Relaxed surfaces of HfZrSb2RuPt (Pmm2)

Miller indices refer to the conventional cell with roughly a = 4.5 Å, b = 4.5 Å, c = 6.3 Å. A slab's termination, or an adsorbate's site, needn't be the most stable one. Unless it was free, the lattice is the bulk crystal's, which may come from another functional.

A (010) slab (4 Hf, 4 Pt, 4 Ru, 8 Sb and 4 Zr atoms), relaxed in r2SCAN with the first 12 atoms held:
24
Lattice="4.4635 0 0 0 6.3479 0 0 0 30.6335" pbc="T T F"
Zr 2.232 3.19 11.967
Ru 0 4.769 11.967
Sb 2.232 6.283 11.967
Pt 2.232 1.57 14.2
Sb 0 3.242 14.2
Hf 0 6.337 14.2
Zr 2.232 3.19 16.433
Ru 0 4.769 16.433
Sb 2.232 6.283 16.433
Pt 2.232 1.57 18.667
Sb 0 3.242 18.667
Hf 0 6.337 18.667
Sb 2.232 0.112 7.294
Zr 2.232 3.289 7.577
Ru 0 4.808 7.673
Pt 2.232 1.598 9.734
Hf 0 6.307 9.681
Sb 0 3.222 9.755
Ru 0 4.802 20.896
Sb 2.232 6.23 20.855
Zr 2.232 3.16 20.955
Pt 2.232 1.462 23.002
Hf 0 6.249 23.04
Sb 0 3.225 23.277

A (010) slab (8 Hf, 8 Pt, 8 Ru, 16 Sb and 8 Zr atoms), relaxed in r2SCAN:
48
Lattice="4.4635 0 0 0 12.6957 0 0 0 32.8669" pbc="T T F"
Sb 2.232 12.522 7.514
Zr 2.232 9.546 7.652
Ru 0 11.113 7.714
Sb 0 3.288 9.596
Pt 2.232 7.847 9.706
Hf 0 0.004 9.759
Pt 2.232 1.538 9.751
Hf 0 6.267 9.762
Sb 0 9.533 9.816
Zr 2.232 3.198 11.89
Ru 0 4.821 11.955
Sb 2.232 6.288 11.979
Zr 2.232 9.535 11.983
Ru 0 11.133 12.005
Sb 2.232 12.632 11.978
Hf 0 0.019 14.206
Pt 2.232 1.594 14.179
Sb 0 3.263 14.169
Hf 0 6.357 14.205
Pt 2.232 7.941 14.215
Sb 0 9.605 14.225
Zr 2.232 3.211 16.41
Ru 0 4.79 16.422
Sb 2.232 6.304 16.441
Ru 0 11.138 16.445
Sb 2.232 12.652 16.426
Zr 2.232 9.559 16.457
Sb 0 3.257 18.642
Hf 0 0.009 18.662
Pt 2.232 1.593 18.652
Hf 0 6.367 18.661
Pt 2.232 7.941 18.688
Sb 0 9.611 18.698
Zr 2.232 3.187 20.884
Ru 0 4.785 20.862
Sb 2.232 6.284 20.889
Ru 0 11.169 20.912
Sb 2.232 12.636 20.888
Zr 2.232 9.546 20.977
Sb 0 3.185 23.051
Hf 0 6.351 23.108
Pt 2.232 7.886 23.115
Hf 0 12.615 23.105
Pt 2.232 1.499 23.161
Sb 0 9.636 23.271
Zr 2.232 3.198 25.214
Ru 0 4.765 25.153
Sb 2.232 6.174 25.353

A (100) slab (4 Hf, 4 Pt, 4 Ru, 8 Sb and 4 Zr atoms), relaxed in r2SCAN with the first 12 atoms held:
24
Lattice="4.4667 0 0 0 6.3479 0 0 0 30.6222" pbc="T T F"
Sb 2.233 0.065 11.963
Zr 2.233 3.158 11.963
Pt 0 4.778 11.963
Hf 0 0.011 14.195
Ru 2.233 1.579 14.195
Sb 0 3.106 14.195
Sb 2.233 0.065 16.427
Zr 2.233 3.158 16.427
Pt 0 4.778 16.427
Hf 0 0.011 18.659
Ru 2.233 1.579 18.659
Sb 0 3.106 18.659
Sb 2.233 0.025 7.372
Zr 2.233 3.067 7.579
Pt 0 4.673 7.666
Ru 2.233 1.611 9.724
Hf 0 6.336 9.688
Sb 0 3.051 9.771
Sb 2.233 0.048 20.864
Pt 0 4.808 20.886
Zr 2.233 3.12 20.961
Hf 0 0.113 23.018
Ru 2.233 1.624 22.966
Sb 0 3.319 23.349

A (001) slab (4 Hf, 4 Pt, 4 Ru, 8 Sb and 4 Zr atoms), relaxed in r2SCAN with the first 10 atoms held:
24
Lattice="4.4635 0 0 0 8.9335 0 0 0 27.6957" pbc="T T F"
Sb 2.232 2.233 12.213
Sb 2.232 6.7 12.213
Hf 0 0 12.267
Hf 0 4.467 12.267
Pt 2.232 0 13.848
Pt 2.232 4.467 13.848
Sb 0 0 15.52
Zr 2.232 2.233 15.467
Sb 0 4.467 15.52
Zr 2.232 6.7 15.467
Pt 2.232 0 7.837
Sb 0 0 9.145
Sb 0 4.467 9.082
Zr 2.232 2.359 9.164
Zr 2.232 6.574 9.164
Ru 0 2.226 10.728
Ru 0 6.708 10.728
Ru 0 2.206 17.01
Ru 0 6.727 17.01
Hf 0 4.467 18.497
Hf 0 0 18.556
Sb 2.232 2.065 18.693
Sb 2.232 6.869 18.693
Pt 2.232 4.467 19.854

A (011) slab (4 Hf, 4 Pt, 4 Ru, 8 Sb and 4 Zr atoms), relaxed in r2SCAN with the first 12 atoms held:
24
Lattice="4.4635 0 0 0 7.7619 0 0 0 27.8312" pbc="T T F"
Zr 2.232 1.323 11.168
Hf 0 5.182 11.153
Ru 0 2.615 12.077
Pt 2.232 6.476 12.063
Sb 2.232 3.853 12.949
Sb 0 0.081 13.025
Hf 0 2.612 14.806
Zr 2.232 6.515 14.821
Ru 0 0.045 15.73
Pt 2.232 3.905 15.716
Sb 2.232 1.283 16.602
Sb 0 5.273 16.678
Zr 2.232 3.929 7.587
Hf 0 7.74 7.634
Pt 2.232 1.285 8.322
Ru 0 5.183 8.475
Sb 2.232 6.435 9.29
Sb 0 2.635 9.358
Hf 0 0.036 18.483
Zr 2.232 3.937 18.489
Pt 2.232 1.335 19.311
Ru 0 5.22 19.361
Sb 2.232 6.479 20.119
Sb 0 2.669 20.167

A (101) slab (4 Hf, 4 Pt, 4 Ru, 8 Sb and 4 Zr atoms), relaxed in r2SCAN with the first 12 atoms held:
24
Lattice="4.4667 0 0 0 7.76 0 0 0 27.8255" pbc="T T F"
Sb 2.233 1.337 11.151
Sb 0 5.108 11.228
Ru 2.233 3.859 12.106
Pt 0 7.759 12.092
Hf 0 2.576 13.008
Zr 2.233 6.435 13.023
Sb 2.233 3.904 14.802
Sb 0 7.675 14.879
Pt 0 2.567 15.743
Ru 2.233 6.426 15.757
Zr 2.233 1.242 16.674
Hf 0 5.144 16.659
Sb 0 2.532 7.71
Sb 2.233 6.507 7.667
Ru 2.233 1.275 8.467
Pt 0 5.191 8.515
Hf 0 0.001 9.34
Zr 2.233 3.864 9.346
Sb 0 2.503 18.544
Sb 2.233 6.446 18.457
Ru 2.233 1.238 19.355
Pt 0 5.129 19.48
Zr 2.233 3.801 20.232
Hf 0 7.742 20.207

A (112) slab (5 Hf, 5 Pt, 5 Ru, 10 Sb and 5 Zr atoms), relaxed in r2SCAN with the first 6 atoms held:
30
Lattice="6.3146 0 0 0.0046 8.9538 0 0 0 24.0474" pbc="T T F"
Pt 1.578 0 12.011
Zr 3.157 2.261 12.034
Ru 1.58 4.495 12.028
Hf 3.16 6.719 12.015
Sb 6.317 6.681 11.977
Sb 6.315 2.299 12.071
Sb 6.166 2.177 7.312
Sb 6.227 6.751 7.421
Zr 3.156 6.742 7.647
Ru 1.633 0.019 7.717
Hf 3.081 2.183 7.664
Pt 1.578 4.425 7.685
Hf 0.052 8.949 9.708
Pt 4.725 2.229 9.781
Zr 0.006 4.494 9.755
Ru 4.684 6.706 9.8
Sb 3.204 8.908 9.786
Sb 3.182 4.523 9.856
Ru 4.674 2.284 14.248
Sb 3.174 4.468 14.192
Zr 0.053 0.033 14.345
Sb 3.206 0.059 14.255
Hf 6.31 4.483 14.284
Pt 4.721 6.724 14.25
Ru 1.634 0.001 16.326
Pt 1.555 4.501 16.345
Hf 3.138 2.242 16.36
Zr 3.071 6.798 16.421
Sb 6.193 2.235 16.649
Sb 6.171 6.774 16.721

A (201) slab (5 Hf, 5 Pt, 5 Ru, 10 Sb and 5 Zr atoms), relaxed in r2SCAN with the first 10 atoms held:
30
Lattice="4.4667 0 0 0 13.4575 0 0 0 25.5449" pbc="T T F"
Ru 2.233 8.958 11.209
Sb 2.233 0.801 11.711
Hf 0 7.479 11.729
Pt 0 12.716 12.253
Sb 0 4.41 12.808
Zr 2.233 11.189 12.79
Ru 2.233 2.97 13.314
Hf 0 1.491 13.834
Sb 2.233 8.27 13.816
Pt 0 6.728 14.359
Sb 2.233 12.592 7.676
Pt 0 11.135 8.282
Sb 0 2.866 8.747
Zr 2.233 9.591 8.697
Ru 2.233 1.443 9.108
Sb 2.233 6.747 9.529
Hf 0 13.438 9.605
Pt 0 5.24 10.206
Zr 2.233 3.764 10.656
Sb 0 10.341 10.787
Zr 2.233 5.19 14.936
Sb 0 11.861 14.949
Ru 2.233 10.46 15.382
Sb 2.233 2.228 15.878
Hf 0 8.951 15.938
Pt 0 0.709 16.514
Zr 2.233 12.677 16.912
Sb 0 6.198 17.194
Ru 2.233 4.431 17.315
Hf 0 3.131 17.773

A (110) slab (5 Hf, 5 Pt, 5 Ru, 10 Sb and 5 Zr atoms), relaxed in r2SCAN with the first 16 atoms held:
30
Lattice="6.3146 0 0 0 6.3479 0 0 0 30.7865" pbc="T T F"
Sb 3.155 3.242 12.236
Zr 6.312 3.19 12.236
Hf 3.155 6.337 12.236
Sb 6.312 6.283 12.236
Pt 4.733 1.57 13.815
Ru 1.575 4.769 13.815
Zr 3.153 3.19 15.393
Sb 6.31 3.242 15.393
Sb 3.153 6.283 15.393
Hf 6.31 6.337 15.393
Pt 1.573 1.57 16.972
Ru 4.73 4.769 16.972
Sb 3.15 3.242 18.551
Zr 6.308 3.19 18.551
Hf 3.15 6.337 18.551
Sb 6.308 6.283 18.551
Pt 4.779 1.547 7.946
Sb 0.094 3.292 8.964
Sb 3.082 6.219 8.968
Zr 3.13 3.259 9.149
Hf 0.045 6.246 9.181
Pt 1.582 1.57 10.69
Ru 4.734 4.767 10.682
Pt 4.729 1.566 20.095
Ru 1.567 4.772 20.094
Hf 6.238 6.231 21.625
Zr 3.235 3.305 21.667
Sb 3.019 0.093 21.801
Sb 0.127 3.086 21.807
Ru 4.722 4.754 22.954

A (021) slab (5 Hf, 5 Pt, 5 Ru, 10 Sb and 5 Zr atoms), relaxed in r2SCAN with the first 10 atoms held:
30
Lattice="4.4635 0 0 0 13.4586 0 0 0 25.5161" pbc="T T F"
Ru 0 3.758 11.193
Sb 2.232 5.186 11.696
Hf 0 11.966 11.714
Pt 2.232 -0.001 12.238
Sb 0 1.576 12.793
Zr 2.232 8.256 12.776
Ru 0 9.746 13.3
Hf 0 4.495 13.82
Sb 2.232 11.174 13.803
Pt 2.232 5.987 14.345
Hf 0 13.423 7.702
Pt 2.232 1.362 8.153
Sb 0 3.093 8.444
Zr 2.232 9.712 8.622
Ru 0 11.219 9.146
Hf 0 5.892 9.6
Sb 2.232 12.586 9.621
Pt 2.232 7.402 10.032
Zr 2.232 2.284 10.649
Sb 0 8.97 10.668
Sb 0 7.535 14.846
Zr 2.232 0.809 14.931
Ru 0 2.239 15.413
Hf 0 10.416 15.942
Sb 2.232 3.737 15.996
Pt 2.232 11.915 16.418
Zr 2.232 6.718 16.915
Sb 0 13.456 16.862
Ru 0 8.26 17.356
Sb 2.232 9.552 17.971

A (111) slab (5 Hf, 5 Pt, 5 Ru, 10 Sb and 5 Zr atoms), relaxed in r2SCAN with the first 12 atoms held:
30
Lattice="6.3146 0 0 3.1596 7.0897 0 0 0 28.4247" pbc="T T F"
Sb 6.317 7.032 11.705
Hf 3.16 7.08 11.728
Ru 7.894 4.973 12.444
Zr 3.157 2.856 13.154
Sb 6.315 2.903 13.177
Pt 1.578 0.703 13.846
Sb 3.157 5.626 14.532
Hf 6.315 5.674 14.555
Ru 4.735 3.567 15.271
Zr 6.312 1.45 15.981
Sb 3.155 1.497 16.004
Pt 7.892 6.387 16.673
Sb 6.303 5.681 7.453
Zr 3.196 5.725 7.681
Pt 1.749 3.514 8.329
Sb 6.34 1.42 8.786
Hf 3.217 1.297 8.87
Ru 4.694 6.382 9.657
Zr 6.34 4.254 10.297
Sb 3.202 4.296 10.407
Pt 4.735 2.1 11.012
Sb 6.331 4.247 17.329
Hf 3.15 4.251 17.41
Ru 1.522 2.162 18.061
Sb 0.051 0 18.845
Zr 3.197 0.11 18.845
Pt 4.767 4.921 19.401
Hf 6.242 2.757 20.074
Sb 3.039 2.913 20.301
Ru 4.717 0.872 20.71
